Relaxed point defects in HgCd4S5 (R3m)

Each is one defect in a periodic cell, named by the atoms that it adds and removes. Nearby atoms may have rearranged, and its site needn't be the most stable one. Unless it was free, the lattice is the bulk crystal's, which may come from another functional.

Ag in place of one Hg atom (AgCd28Hg6S35, charge +2, atomic moments summing to 0.7 μB), loosely relaxed in r2SCAN:
70
Lattice="-8.3297 -7.2137 0 2.0824 -10.8206 0 0 -2.4046 16.9828" pbc="T T T"
Hg -4.294 -14.771 0.098
Hg -2.119 -11.044 0.111
Hg -4.031 -7.16 0.06
Hg -2.505 -3.565 0.147
Hg -5.612 -11.053 0.176
Hg 0.012 -6.592 0.276
Ag -7.788 -7.209 0.426
S -4.145 -14.417 2.58
S -6.231 -10.788 2.562
S -2.076 -10.83 2.587
S -4.126 -7.178 2.572
S 0.039 -7.224 2.64
S -2.033 -3.58 2.576
S -6.242 -18.044 2.74
Cd -2.09 -8.421 3.424
Cd -6.181 -15.63 3.508
Cd -4.163 -12.019 3.477
Cd -0.006 -12.014 3.498
Cd -6.194 -8.374 3.468
Cd -4.132 -4.784 3.454
Cd 0.037 -4.801 3.472
S -2.054 -8.436 5.939
S -6.24 -15.612 6.016
S -4.175 -12.015 5.975
S 0.002 -12.012 6.007
S -6.197 -8.404 5.983
S -4.148 -4.796 5.963
S 0.009 -4.768 5.97
Cd -2.064 -6.033 6.748
Cd -4.145 -16.821 6.814
Cd -6.257 -13.207 6.825
Cd -2.092 -13.215 6.795
Cd -4.129 -9.615 6.823
Cd 0.013 -9.612 6.85
Cd 0.034 -2.358 6.804
S -4.152 -16.82 9.349
S -2.109 -13.184 9.322
S -2.064 -6.052 9.279
S 0.022 -2.376 9.341
S -6.254 -13.21 9.355
S -4.148 -9.621 9.354
S 0.01 -9.59 9.39
Cd -2.094 -3.624 9.935
Cd -4.165 -14.415 10.134
Cd -6.235 -10.812 10.145
Cd -4.151 -7.21 10.123
Cd -6.23 -18.013 10.169
Cd -2.068 -10.801 10.189
Cd 0.009 -7.187 10.203
S -0.122 -14.481 12.479
S -6.268 -18.012 12.738
S -4.197 -14.419 12.691
S -6.235 -10.82 12.713
S -4.154 -7.24 12.676
S -2.07 -10.796 12.762
S 0.002 -7.097 12.784
Cd -0.003 -12.115 13.299
Cd -2.135 -15.667 13.443
Cd -6.248 -8.403 13.444
Cd -0.083 -4.636 13.369
Cd -6.275 -15.594 13.493
Cd -4.157 -12.04 13.496
Cd -2.053 -8.378 13.485
S 0.156 -12.922 15.829
S -0.827 -3.817 15.902
S -2.355 -15.743 16.002
S -6.149 -8.581 15.986
S -6.199 -15.657 16.082
S -3.976 -11.962 16.063
S -2.025 -8.276 16.065

Cu in place of one Hg atom (Cd28CuHg6S35, charge +1), relaxed in r2SCAN:
70
Lattice="-8.3297 -7.2137 0 2.0824 -10.8206 0 0 -2.4046 16.9828" pbc="T T T"
Hg -1.962 -10.96 0.014
Hg -4.272 -14.732 0.104
Hg -4.167 -7.109 0.07
Hg -5.579 -11.019 0.16
Cu -8.036 -7.088 0.268
Hg -0.036 -6.579 0.268
S -6.203 -18.008 2.471
S -2.045 -10.816 2.542
S -2.046 -3.57 2.512
S -4.147 -14.391 2.602
S -6.222 -10.787 2.556
S -4.122 -7.173 2.594
S 0.039 -7.207 2.643
Cd -6.178 -15.684 3.434
Cd 0.085 -11.978 3.381
Cd -2.084 -8.429 3.412
Cd -6.244 -8.343 3.391
Cd -4.118 -4.757 3.422
Cd 0.008 -4.767 3.442
Cd -4.13 -11.987 3.454
S 0.022 -12.007 5.924
S -6.222 -8.404 5.933
S -2.068 -8.439 5.944
S -6.248 -15.629 5.966
S -4.17 -12.007 5.966
S -4.155 -4.795 5.952
S 0.001 -4.775 5.958
Cd -4.157 -16.828 6.794
Cd -6.256 -13.224 6.786
Cd -2.065 -13.201 6.755
Cd -4.159 -9.607 6.821
Cd 0.01 -9.625 6.828
Cd -2.077 -6.033 6.752
Cd 0.023 -2.363 6.795
S -4.167 -16.838 9.34
S -6.265 -13.216 9.329
S -2.109 -13.192 9.294
S -2.091 -6.058 9.292
S 0.014 -2.389 9.337
S -4.159 -9.64 9.364
S 0.006 -9.607 9.376
Cd -2.104 -3.626 9.984
Cd -4.173 -14.422 10.119
Cd -6.242 -18.03 10.204
Cd -6.251 -10.827 10.191
Cd -2.067 -10.822 10.213
Cd -4.173 -7.23 10.167
Cd -0.004 -7.196 10.194
S -0.133 -14.504 12.52
S -4.212 -14.427 12.675
S -4.194 -7.281 12.72
S -6.276 -18.042 12.77
S -6.271 -10.844 12.753
S -2.039 -10.845 12.788
S -0.016 -7.133 12.768
Cd -2.158 -15.686 13.481
Cd -6.283 -15.612 13.513
Cd 0.019 -12.179 13.458
Cd -4.168 -12.047 13.517
Cd -2.067 -8.414 13.507
Cd -0.12 -4.696 13.485
Cd -6.275 -8.442 13.593
S -2.393 -15.689 16.018
S 0.42 -12.968 15.975
S -0.663 -4.03 15.989
S -6.229 -15.626 16.097
S -3.933 -11.931 16.075
S -6.337 -8.607 16.137
S -2.091 -8.285 16.077
Hg -2.367 -5.863 16.967

Cu in place of one Hg atom (Cd28CuHg6S35, charge +3), relaxed in r2SCAN:
70
Lattice="-8.3297 -7.2137 0 2.0824 -10.8206 0 0 -2.4046 16.9828" pbc="T T T"
Hg -3.969 -7.194 0.01
Hg -2.279 -3.572 0.127
Hg -2.531 -11.155 0.23
Hg 0.084 -6.615 0.198
S 1.075 -11.027 0.789
S -4.159 -14.441 2.497
S -6.291 -10.898 2.461
S -4.221 -7.21 2.519
S 1.926 -10.875 2.632
S -2.118 -10.823 2.627
S -0.037 -7.239 2.565
S -2.098 -3.658 2.601
Cd -6.234 -15.53 3.402
Cd -4.23 -12.064 3.448
Cd -6.124 -8.591 3.412
Cd -2.16 -8.387 3.424
Cd -4.209 -4.839 3.442
Cd -0.006 -4.828 3.484
Cd -0.187 -12.182 3.608
S -6.302 -15.644 5.9
S -4.225 -12.018 5.946
S -6.326 -8.392 5.882
S -2.139 -8.401 5.929
S -4.205 -4.777 5.942
S -0.039 -4.799 5.973
S -0.059 -12.001 6.066
Cd -4.2 -16.81 6.747
Cd -4.235 -9.599 6.749
Cd -6.295 -13.244 6.784
Cd -2.162 -13.218 6.842
Cd -0.064 -9.568 6.817
Cd -2.138 -6.002 6.777
Cd -0.035 -2.405 6.814
S -4.164 -16.781 9.273
S -6.268 -13.201 9.31
S -4.219 -9.569 9.275
S -2.101 -5.997 9.304
S -0.02 -2.361 9.345
S -2.098 -13.176 9.368
S -0.02 -9.571 9.353
Cd -6.225 -17.971 10.076
Cd -4.187 -14.393 10.109
Cd -6.268 -10.802 10.104
Cd -2.149 -10.745 10.089
Cd -4.189 -7.18 10.104
Cd -0.016 -7.163 10.134
Cd -2.098 -3.611 10.089
S -6.19 -17.975 12.67
S -4.174 -14.4 12.665
S -6.193 -10.779 12.667
S -2.109 -10.728 12.68
S -4.137 -7.165 12.657
S 0.01 -7.109 12.707
S -2.066 -3.589 12.686
Cd 0.005 -11.963 12.905
Cd -6.268 -15.572 13.431
Cd -2.101 -15.59 13.408
Cd -6.19 -8.385 13.435
Cd -4.14 -12.027 13.458
Cd -2.053 -8.326 13.466
Cd 0.063 -4.709 13.464
S -2.119 -15.659 15.984
S -6.179 -15.573 16.007
S -4.068 -11.974 16.032
S -6.125 -8.47 16.01
S -2.009 -8.313 16.034
S -0.007 -4.726 16.098
Cu -7.627 -9.933 16.466
Hg -6.169 -13.124 16.885
Hg -4.22 -16.905 16.958

Cu in place of one Hg atom (Cd28CuHg6S35, charge +2, atomic moments summing to 0.8 μB), relaxed in r2SCAN:
70
Lattice="-8.3297 -7.2137 0 2.0824 -10.8206 0 0 -2.4046 16.9828" pbc="T T T"
Hg -4.285 -14.745 0.104
Hg -2.075 -10.994 0.098
Hg -4.102 -7.143 0.065
Hg -5.594 -11.057 0.168
Hg -2.499 -3.542 0.177
Cu -8.019 -7.161 0.261
Hg -0.031 -6.577 0.255
S -6.19 -18.005 2.462
S -4.121 -14.407 2.591
S -6.211 -10.785 2.559
S -2.046 -10.818 2.586
S -4.109 -7.161 2.583
S 0.048 -7.228 2.621
S -1.999 -3.564 2.596
Cd 0.087 -11.952 3.426
Cd -2.08 -8.413 3.435
Cd -6.211 -8.343 3.4
Cd -6.165 -15.654 3.453
Cd -4.136 -12.004 3.478
Cd -4.105 -4.767 3.468
Cd 0.068 -4.814 3.474
S 0.033 -11.999 5.945
S -6.221 -8.401 5.924
S -6.239 -15.634 5.964
S -4.165 -12.014 5.977
S -2.059 -8.431 5.953
S -4.142 -4.793 5.977
S 0.014 -4.783 5.976
Cd -4.147 -16.83 6.8
Cd -6.245 -13.232 6.807
Cd -2.058 -13.196 6.774
Cd -4.155 -9.603 6.807
Cd 0.015 -9.615 6.843
Cd -2.064 -6.031 6.782
Cd 0.033 -2.369 6.802
S -4.163 -16.834 9.34
S -6.258 -13.22 9.344
S -2.103 -13.186 9.309
S -4.155 -9.626 9.346
S -2.084 -6.053 9.318
S 0.013 -2.39 9.341
S 0.012 -9.602 9.385
Cd -2.104 -3.623 9.991
Cd -4.164 -14.423 10.12
Cd -6.233 -18.03 10.185
Cd -6.239 -10.82 10.151
Cd -2.072 -10.808 10.193
Cd -4.175 -7.227 10.158
Cd 0.004 -7.197 10.199
S -0.124 -14.475 12.543
S -4.195 -14.428 12.682
S -6.231 -10.825 12.725
S -4.198 -7.272 12.718
S -6.257 -18.025 12.759
S -2.055 -10.809 12.772
S -0.007 -7.115 12.782
Cd 0.013 -12.112 13.374
Cd -0.073 -4.659 13.377
Cd -2.148 -15.689 13.459
Cd -6.275 -15.6 13.493
Cd -4.15 -12.05 13.494
Cd -2.068 -8.385 13.491
Cd -6.274 -8.438 13.566
S 0.291 -12.916 15.942
S -0.731 -3.866 15.949
S -2.35 -15.723 16.02
S -6.214 -15.657 16.084
S -3.961 -11.952 16.063
S -6.321 -8.651 16.125
S -2.08 -8.269 16.069
